Relaxed structures: Pnma Cd2GeAs4(001) on F-43m BN(110)

1 cell of Cd2GeAs4(001) on 6 of BN(110), with [100] along [001]; the film is strained by +3.3% and −0.1% in the plane and −1.2% along its normal. The learned potential PET-MAD placed the film on the substrate, for up to three pairs of terminations. DFT then relaxed up to 6 Å on each side of the interface, with the rest of the substrate held and the rest of the film rigid, and the same atoms of each slab alone.

The interface (32 As, 66 B, 16 Cd, 8 Ge and 66 N atoms), relaxed in r2SCAN+rVV10:
188
Lattice="0 7.2211 0 -7.6592 0 0 0 0 51.2" pbc="T T F"
N -6.383 2.765 6.54
N -3.83 2.765 6.54
N -1.277 2.765 6.54
N -6.383 6.375 6.54
N -3.83 6.375 6.54
N -1.277 6.375 6.54
B -5.107 3.421 6.759
B -2.554 3.421 6.759
B -0.001 3.421 6.759
B -5.107 7.031 6.759
B -2.554 7.031 6.759
B -0.001 7.031 6.759
N -5.106 0.923 7.78
N -2.553 0.923 7.78
N 0 0.923 7.78
B -6.383 1.801 7.763
B -3.83 1.801 7.763
B -1.277 1.801 7.763
N -5.106 4.534 7.78
N -2.553 4.534 7.78
N 0 4.534 7.78
B -6.383 5.412 7.763
B -3.83 5.412 7.763
B -1.277 5.412 7.763
N -6.383 2.706 9.087
N -3.83 2.706 9.087
N -1.277 2.706 9.087
B -5.106 3.607 9.104
B -2.553 3.607 9.104
B 0 3.607 9.104
N -6.383 6.317 9.087
N -3.83 6.317 9.087
N -1.277 6.317 9.087
B -5.106 7.217 9.104
B -2.553 7.217 9.104
B 0 7.217 9.104
N -5.106 0.903 10.356
N -2.553 0.903 10.356
N 0 0.903 10.356
B -6.383 1.805 10.356
B -3.83 1.805 10.356
B -1.276 1.805 10.356
N -5.106 4.513 10.356
N -2.553 4.513 10.356
N 0 4.513 10.356
B -6.383 5.416 10.356
B -3.83 5.416 10.356
B -1.276 5.416 10.356
B -5.106 0 11.632
B -2.553 0 11.632
B 0 0 11.632
N -6.383 2.708 11.632
N -3.83 2.708 11.632
N -1.276 2.708 11.632
B -5.106 3.611 11.632
B -2.553 3.611 11.632
B 0 3.611 11.632
N -6.383 6.319 11.632
N -3.83 6.319 11.632
N -1.276 6.319 11.632
N -5.106 0.903 12.909
N -2.553 0.903 12.909
N 0 0.903 12.909
B -6.383 1.805 12.909
B -3.83 1.805 12.909
B -1.276 1.805 12.909
N -5.106 4.513 12.909
N -2.553 4.513 12.909
N 0 4.513 12.909
B -6.383 5.416 12.909
B -3.83 5.416 12.909
B -1.276 5.416 12.909
B -5.106 0 14.185
B -2.553 0 14.185
B 0 0 14.185
N -6.383 2.708 14.185
N -3.83 2.708 14.185
N -1.276 2.708 14.185
B -5.106 3.611 14.185
B -2.553 3.611 14.185
B 0 3.611 14.185
N -6.383 6.319 14.185
N -3.83 6.319 14.185
N -1.276 6.319 14.185
N -5.106 0.903 15.462
N -2.553 0.903 15.462
N 0 0.903 15.462
B -6.383 1.805 15.462
B -3.83 1.805 15.462
B -1.276 1.805 15.462
N -5.106 4.513 15.462
N -2.553 4.513 15.462
N 0 4.513 15.462
B -6.383 5.416 15.462
B -3.83 5.416 15.462
B -1.276 5.416 15.462
N -6.383 2.709 16.725
N -3.834 2.708 16.726
N -1.279 2.715 16.742
B -5.108 3.601 16.716
B -2.556 3.608 16.744
B -0.002 3.609 16.746
N -6.383 6.305 16.734
N -3.833 6.305 16.734
N -1.279 6.309 16.738
B -5.108 7.204 16.711
B -2.554 7.208 16.713
B -0.003 7.206 16.712
N -5.109 0.91 17.996
N -2.556 0.927 18.008
N -0.002 0.926 18.007
B -6.385 1.796 18.029
B -3.833 1.797 18.03
B -1.278 1.824 18.068
N -7.657 4.521 18.066
N -5.106 4.518 18.062
N -2.557 4.519 18.067
B -6.389 5.389 18.059
B -3.824 5.39 18.06
B -1.278 5.386 18.072
B -5.108 7.074 19.036
B -2.554 7.079 19.032
B -0.001 7.077 19.029
B -5.11 3.357 19.057
N -6.369 2.683 19.257
N -3.85 2.685 19.256
N -1.28 2.711 19.308
B -7.648 3.462 19.262
B -2.57 3.462 19.264
N -6.383 6.414 19.282
N -3.833 6.415 19.283
N -1.278 6.424 19.287
As -7.28 4.458 21.323
As -2.939 4.459 21.328
Cd -7.129 6.907 22.204
Cd -3.09 6.908 22.208
Ge -5.111 3.629 22.329
As -1.278 3.264 22.694
As -5.111 1.265 22.918
As -1.28 7.152 24.191
As -5.104 4.991 24.422
Ge -1.276 4.75 24.644
Cd -6.778 1.298 25.131
Cd -3.456 1.261 25.153
As -6.881 3.897 25.741
As -3.333 3.872 25.721
As -6.936 0.317 27.612
As -3.27 0.254 27.623
Cd -3.381 4.843 28.19
Cd -6.88 4.929 28.208
Ge -1.272 1.183 28.778
As -5.085 1.416 28.818
As -1.278 3.557 29.331
As -5.112 4.872 30.3
Ge -5.136 0.026 30.848
As -1.32 7.013 30.805
Cd -7.162 3.491 31.418
Cd -3.009 3.577 31.436
As -7.127 0.885 32.017
As -3.135 0.946 32.003
As -7.124 4.499 33.897
As -3.132 4.556 33.916
Cd -7.167 7.106 34.497
Cd -3.012 7.185 34.484
As -1.312 3.394 35.106
Ge -5.133 3.631 35.068
As -5.115 1.257 35.617
As -1.276 7.167 36.583
Ge -1.263 4.788 37.132
As -5.08 5.023 37.094
Cd -3.381 1.231 37.722
Cd -6.886 1.321 37.71
As -6.932 3.928 38.304
As -3.264 3.862 38.289
As -6.948 0.303 40.159
As -3.271 0.275 40.177
Cd -3.387 4.9 40.73
Cd -6.853 4.941 40.757
Ge -1.278 1.168 41.328
As -5.107 1.387 41.372
As -1.282 3.552 41.786
As -5.111 4.937 42.867
As -1.281 7.07 43.409
Ge -5.109 0.091 43.471
Cd -6.985 3.178 43.589
Cd -3.233 3.181 43.59
As -7.091 0.833 44.743
As -3.127 0.835 44.742

The strained slab of Pnma Cd2GeAs4(001) alone (32 As, 16 Cd and 8 Ge atoms), relaxed in r2SCAN+rVV10:
56
Lattice="0 7.2211 0 -7.6592 0 0 0 0 38.4" pbc="T T F"
As -7.109 4.386 7.367
As -3.109 4.385 7.37
Cd -7.024 6.726 8.536
Cd -3.197 6.726 8.54
Ge -5.11 3.631 8.639
As -1.278 3.414 8.74
As -5.111 1.254 9.239
As -1.281 7.137 10.381
As -5.107 4.936 10.725
Ge -1.275 4.752 10.823
Cd -3.43 1.24 11.41
Cd -6.806 1.276 11.386
As -3.287 3.845 11.965
As -6.929 3.868 11.987
As -3.267 0.211 13.866
As -6.933 0.274 13.855
Cd -3.378 4.8 14.432
Cd -6.877 4.886 14.451
Ge -1.269 1.14 15.02
As -5.083 1.373 15.06
As -1.275 3.515 15.573
As -5.109 4.83 16.542
As -1.317 6.97 17.048
Ge -5.133 7.205 17.09
Cd -7.159 3.449 17.661
Cd -3.006 3.534 17.679
As -3.133 0.903 18.246
As -7.124 0.843 18.26
As -7.122 4.457 20.14
As -3.129 4.513 20.159
Cd -7.164 7.063 20.74
Cd -3.009 7.143 20.727
As -1.309 3.351 21.348
Ge -5.13 3.588 21.31
As -5.112 1.214 21.86
As -1.274 7.124 22.826
As -5.078 4.98 23.337
Ge -1.26 4.745 23.374
Cd -3.378 1.189 23.965
Cd -6.883 1.278 23.953
As -3.261 3.82 24.532
As -6.929 3.885 24.547
As -3.268 0.232 26.419
As -6.945 0.26 26.402
Cd -6.851 4.898 27
Cd -3.384 4.857 26.973
Ge -1.276 1.125 27.571
As -5.104 1.344 27.614
As -1.279 3.51 28.029
As -5.108 4.894 29.11
Ge -5.106 0.048 29.714
As -1.278 7.027 29.652
Cd -6.982 3.135 29.832
Cd -3.23 3.138 29.833
As -7.088 0.79 30.985
As -3.125 0.792 30.985
